BaRaZrSnO6 (F-43m)

BaRaZrSnO6 was built from Ra2ZrSnO6 (Fm-3m; itself a constructed crystal) by replacing 50% of the Ra by Ba in an ordered pattern.

We optimised the atoms and lattice with plane-wave HSE06 in our DFT code, keeping the symmetry. For comparison we relaxed it with r2SCAN (our DFT code), the machine-learned potential PET-MAD-S 1.6 and MS0 (VASP).

Computing times, on virtual CPUs of a shared Intel Xeon server
Method | k-points | One run
HSE06 (our DFT code) | 6×6×6 | 90 s on 6 CPUs
r2SCAN (our DFT code) | 6×6×6 | 43 s on 1 CPU
MS0 (VASP) | 6×6×6 | not given
LAK (VASP) | 6×6×6 | not given
HSE06+BSE (VASP) | 5×5×5 | not given
PET-MAD-S 1.6 | n/a | under 1 s on 1 CPU
One run is the wall time to compute the 10-atom cell from scratch, at fixed geometry with those k-points, plus any analysis of its bands, orbitals and charges, which differs between methods. The time of a method with +BSE in its name includes its semilocal bands and screening, but not the run whose gap it borrows.

Spin-orbit coupling is left out of the properties listed below, though the crystal holds Ra. MS0 is the first meta-GGA “made simple”. MS0 typically makes a semiconductor's gap 0.6 eV too narrow.

The crystal is cubic (F-43m). Its primitive cell in extended XYZ format, in Å:
10
Lattice="-2.9521 -2.9521 4.1749 -2.9521 2.9521 4.1749 -5.9042 0 0" pbc="T T T"
O -4.435 -1.469 4.175
O -7.373 1.469 4.175
O -4.435 1.469 4.175
O -7.373 -1.469 4.175
O -5.904 0 2.097
O -5.904 0 6.253
Zr 0 0 0
Sn -5.904 0 4.175
Ba -2.952 0 2.087
Ra -8.856 0 6.262

Zr has 6 O at 2.10 Å; Sn has 6 O at 2.08 Å.

Property | Method and value
Band gap (eV) | HSE06 gives 5.77, r2SCAN gives 4.61, MS0 gives 4.50
Formation energy (eV/atom) | HSE06 gives −2.809, r2SCAN gives −3.012, MS0 gives −2.956
Volume per atom (Å³) | HSE06 gives 14.55, r2SCAN gives 14.69, PET-MAD-S 1.6 gives 14.78, MS0 gives 14.71
Bulk modulus (GPa) | PET-MAD-S 1.6 gives 145
Harmonic-mean electron mass (m_e) | r2SCAN gives 0.453, MS0 gives 0.447
Shear modulus (GPa) | PET-MAD-S 1.6 gives 94
Debye temperature from elasticity (K) | PET-MAD-S 1.6 gives 474

In HSE06 the gap is nearly direct. Excitons were added by the Bethe-Salpeter equation (HSE06+BSE, in VASP), on PBEsol bands moved rigidly to the gap of HSE06. The equation's k-mesh and limited bands can put its refractive index 5% off, or 10% near the absorption edge. HSE06's gap is often 1 to 3 eV too narrow in a wide-gap crystal, and about 1 eV in a thin film, which puts the excitons too low by as much, and an index up to 15% too high. In HSE06+BSE, the mean refractive index at 589 nm is 2.17.

At 0 K, HSE06 finds no imaginary vibration at the zone centre.